Relaxed structures: I4/mmm WSi2(101) on P42/mnm MgF2(110)

6 cells of WSi2(101) on 4 of MgF2(110), with [1-5-1] along [1-12]; the film is strained by +1.1% and −4.1% in the plane and +0.9% along its normal. The learned potential PET-MAD placed the film on the substrate, for up to three pairs of terminations. DFT then relaxed up to 6 Å on each side of the interface, with the rest of the substrate held and the rest of the film rigid, and the same atoms of each slab alone.

The interface (96 F, 48 Mg, 48 Si and 24 W atoms), relaxed in r2SCAN+rVV10:
216
Lattice="6.0533 6.4861 0 -6.0533 6.4861 0 0 0 44.8" pbc="T T F"
F -0.003 0.006 6.653
F -3.029 6.492 6.653
F -0.003 6.492 6.653
F 3.024 6.492 6.653
F -1.511 4.469 7.84
F 1.515 4.469 7.84
Mg -4.542 6.487 7.803
Mg -1.515 6.487 7.803
Mg 1.512 6.487 7.803
Mg 4.538 6.487 7.803
F -1.511 10.955 7.84
F 1.515 10.955 7.84
F -1.512 2.018 7.851
F 1.515 2.018 7.851
F -1.512 8.504 7.851
F 1.515 8.504 7.851
Mg -3.025 3.244 8.058
Mg 0.002 3.243 8.058
Mg 3.028 3.244 8.058
Mg 0.002 9.73 8.058
F -3.029 6.482 9.209
F -0.002 6.482 9.209
F 3.025 6.482 9.209
F -0.002 12.968 9.209
F -3.027 3.248 9.966
F 0 3.248 9.966
F 3.027 3.248 9.966
F 0 9.734 9.966
Mg 0 0 11.182
F -4.539 5.201 11.22
F -1.513 5.201 11.22
F 1.514 5.201 11.22
F 4.541 5.201 11.22
Mg -3.026 6.486 11.182
Mg 0 6.486 11.182
Mg 3.027 6.486 11.182
F -4.54 7.774 11.215
F -1.513 7.774 11.215
F 1.514 7.774 11.215
F 4.54 7.774 11.215
Mg -1.513 3.245 11.263
Mg 1.513 3.245 11.263
Mg -1.513 9.731 11.263
Mg 1.513 9.731 11.263
F -3.027 3.243 12.513
F 0 3.243 12.513
F 3.027 3.243 12.513
F 0 9.729 12.513
F 0 0 13.197
F -3.027 6.486 13.197
F 0 6.486 13.197
F 3.027 6.486 13.197
F -1.513 1.963 14.476
F 1.513 1.963 14.476
Mg -3.027 3.243 14.476
Mg 0 3.243 14.476
Mg 3.027 3.243 14.476
F -1.513 4.523 14.476
F 1.513 4.523 14.476
Mg -4.54 6.486 14.476
Mg -1.513 6.486 14.476
Mg 1.513 6.486 14.476
Mg 4.54 6.486 14.476
F -1.513 8.45 14.476
F 1.513 8.45 14.476
Mg 0 9.729 14.476
F -1.513 11.009 14.476
F 1.513 11.009 14.476
F 0 0 15.756
F -3.027 6.486 15.756
F 0 6.486 15.756
F 3.027 6.486 15.756
F -3.027 3.243 16.44
F 0 3.243 16.44
F 3.027 3.243 16.44
F 0 9.729 16.44
Mg 0 0 17.72
Mg -1.513 3.243 17.72
Mg 1.513 3.243 17.72
F -4.54 5.206 17.72
F -1.513 5.206 17.72
F 1.513 5.206 17.72
F 4.54 5.206 17.72
Mg -3.027 6.486 17.72
Mg 0 6.486 17.72
Mg 3.027 6.486 17.72
F -4.54 7.766 17.72
F -1.513 7.766 17.72
F 1.513 7.766 17.72
F 4.54 7.766 17.72
Mg -1.513 9.729 17.72
Mg 1.513 9.729 17.72
F -3.027 3.243 18.999
F 0 3.243 18.999
F 3.027 3.243 18.999
F 0 9.729 18.999
F 0 0 19.683
F -3.027 6.486 19.683
F 0 6.486 19.683
F 3.027 6.486 19.683
F 1.51 1.954 20.947
Mg 3.021 3.241 20.947
F 1.506 4.525 20.95
F -1.521 1.958 20.97
Mg -3.024 3.242 20.978
Mg 0 3.237 20.962
F -1.518 4.523 20.972
Mg -4.542 6.486 20.983
Mg -1.517 6.484 20.973
Mg 1.516 6.481 20.972
Mg 4.543 6.483 20.982
F -1.512 8.444 20.964
F 1.517 8.446 20.984
Mg -0.002 9.725 20.963
F -1.508 11.008 20.965
F 1.514 11.007 20.984
F -6.052 6.487 22.287
F -3.026 6.47 22.28
F -0.001 6.496 22.264
F 3.027 6.473 22.274
F -0.01 3.229 22.908
F 3.006 3.232 22.876
F 0 9.718 22.935
F -3.021 3.242 22.973
Mg -1.486 3.233 24.25
Mg 1.504 3.236 24.243
F 1.491 5.224 24.213
F 4.586 5.206 24.241
Mg 0.008 6.484 24.23
F -4.534 7.73 24.246
F -1.504 7.727 24.247
Mg -1.558 9.717 24.187
Mg 1.501 9.716 24.216
Mg 0 0.013 24.289
F -4.545 5.205 24.309
F -1.517 5.223 24.286
Mg 3.037 6.427 24.258
Mg -3.028 6.485 24.268
F 1.546 7.738 24.292
F 4.499 7.742 24.28
F -0.002 3.233 25.429
F 3.03 3.276 25.362
F -0.029 9.545 25.459
F -3.062 3.354 25.551
Si -0.128 0.484 27.395
Si -3.162 3.772 27.413
Si 2.926 5.937 27.402
Si -3.154 8.046 27.424
Si -0.114 9.198 27.37
Si -0.121 4.892 27.488
W 0.771 2.644 28.395
W -2.259 5.892 28.388
W 0.777 7.002 28.381
W 3.809 8.053 28.411
W -2.259 10.205 28.387
W 0.779 11.288 28.405
Si -1.364 3.704 29.299
Si 1.675 4.798 29.275
Si 4.688 5.862 29.272
Si -4.403 6.943 29.28
Si -1.378 8.025 29.281
Si 1.658 9.109 29.31
Si -0.508 1.528 30.295
Si -3.531 4.769 30.291
Si -0.505 5.859 30.289
Si 2.513 6.939 30.297
Si -3.535 9.092 30.284
Si -0.512 10.168 30.283
W 0.369 3.692 31.319
W 3.389 4.77 31.315
W -2.659 6.933 31.321
W 0.364 8.015 31.331
W 3.395 9.099 31.33
W 0.365 12.337 31.318
Si 1.239 1.531 32.311
Si -1.783 4.777 32.31
Si 1.24 5.856 32.309
Si 4.264 6.934 32.31
Si -1.79 9.1 32.31
Si 1.237 10.182 32.312
Si -0.939 2.609 33.308
Si 2.087 3.69 33.308
Si -3.966 5.852 33.308
Si -0.939 6.933 33.308
Si 2.087 8.014 33.308
Si -0.939 11.258 33.308
W -0.065 0.445 34.277
W -3.092 3.688 34.277
W -0.065 4.769 34.277
W 2.961 5.85 34.277
W -3.092 8.012 34.277
W -0.065 9.093 34.277
Si 0.813 2.602 35.321
Si -2.214 5.845 35.321
Si 0.813 6.926 35.321
Si 3.84 8.007 35.321
Si -2.214 10.169 35.321
Si 0.813 11.25 35.321
Si -1.349 3.671 36.311
Si 1.678 4.752 36.311
Si 4.705 5.833 36.311
Si -4.375 6.914 36.311
Si -1.349 7.995 36.311
Si 1.678 9.076 36.311
W -0.472 1.496 37.224
W -3.498 4.739 37.224
W -0.472 5.821 37.224
W 2.555 6.902 37.224
W -3.498 9.063 37.224
W -0.472 10.145 37.224
Si 0.428 3.647 38.188
Si 3.455 4.728 38.188
Si -2.598 6.89 38.188
Si 0.428 7.971 38.188
Si 3.455 9.052 38.188
Si 0.428 12.295 38.188

The strained slab of I4/mmm WSi2(101) alone (48 Si and 24 W atoms), relaxed in r2SCAN+rVV10:
72
Lattice="6.0533 6.4861 0 -6.0533 6.4861 0 0 0 24" pbc="T T F"
Si -0.135 0.486 6.604
Si -3.162 3.729 6.604
Si -0.136 4.81 6.604
Si 2.891 5.892 6.604
Si -3.162 8.053 6.604
Si -0.135 9.135 6.604
W 0.781 2.632 7.579
W -2.246 5.875 7.579
W 0.781 6.956 7.579
W 3.807 8.037 7.579
W -2.246 10.199 7.579
W 0.781 11.28 7.579
Si -1.367 3.687 8.477
Si 1.659 4.768 8.477
Si 4.686 5.849 8.477
Si -4.394 6.93 8.477
Si -1.367 8.011 8.477
Si 1.659 9.092 8.477
Si -0.509 1.513 9.476
Si -3.535 4.756 9.476
Si -0.509 5.837 9.476
Si 2.518 6.918 9.476
Si -3.535 9.08 9.476
Si -0.509 10.161 9.476
W 0.365 3.679 10.515
W 3.392 4.76 10.515
W -2.661 6.921 10.515
W 0.365 8.002 10.515
W 3.392 9.084 10.515
W 0.365 12.326 10.515
Si 1.24 1.519 11.499
Si -1.786 4.762 11.499
Si 1.24 5.843 11.499
Si 4.267 6.924 11.499
Si -1.786 9.086 11.499
Si 1.24 10.167 11.499
Si -0.938 2.595 12.498
Si 2.089 3.676 12.498
Si -3.965 5.838 12.498
Si -0.938 6.919 12.498
Si 2.089 8 12.498
Si -0.938 11.243 12.498
W -0.064 0.431 13.467
W -3.091 3.674 13.467
W -0.064 4.755 13.467
W 2.962 5.836 13.467
W -3.091 7.998 13.467
W -0.064 9.079 13.467
Si 0.814 2.587 14.511
Si -2.212 5.83 14.511
Si 0.814 6.911 14.511
Si 3.841 7.992 14.511
Si -2.212 10.154 14.511
Si 0.814 11.235 14.511
Si -1.348 3.656 15.5
Si 1.679 4.737 15.5
Si 4.706 5.818 15.5
Si -4.374 6.899 15.5
Si -1.348 7.98 15.5
Si 1.679 9.061 15.5
W -0.47 1.482 16.414
W -3.497 4.725 16.414
W -0.47 5.806 16.414
W 2.556 6.887 16.414
W -3.497 9.049 16.414
W -0.47 10.13 16.414
Si 0.43 3.632 17.378
Si 3.456 4.713 17.378
Si -2.597 6.875 17.378
Si 0.43 7.956 17.378
Si 3.456 9.037 17.378
Si 0.43 12.28 17.378
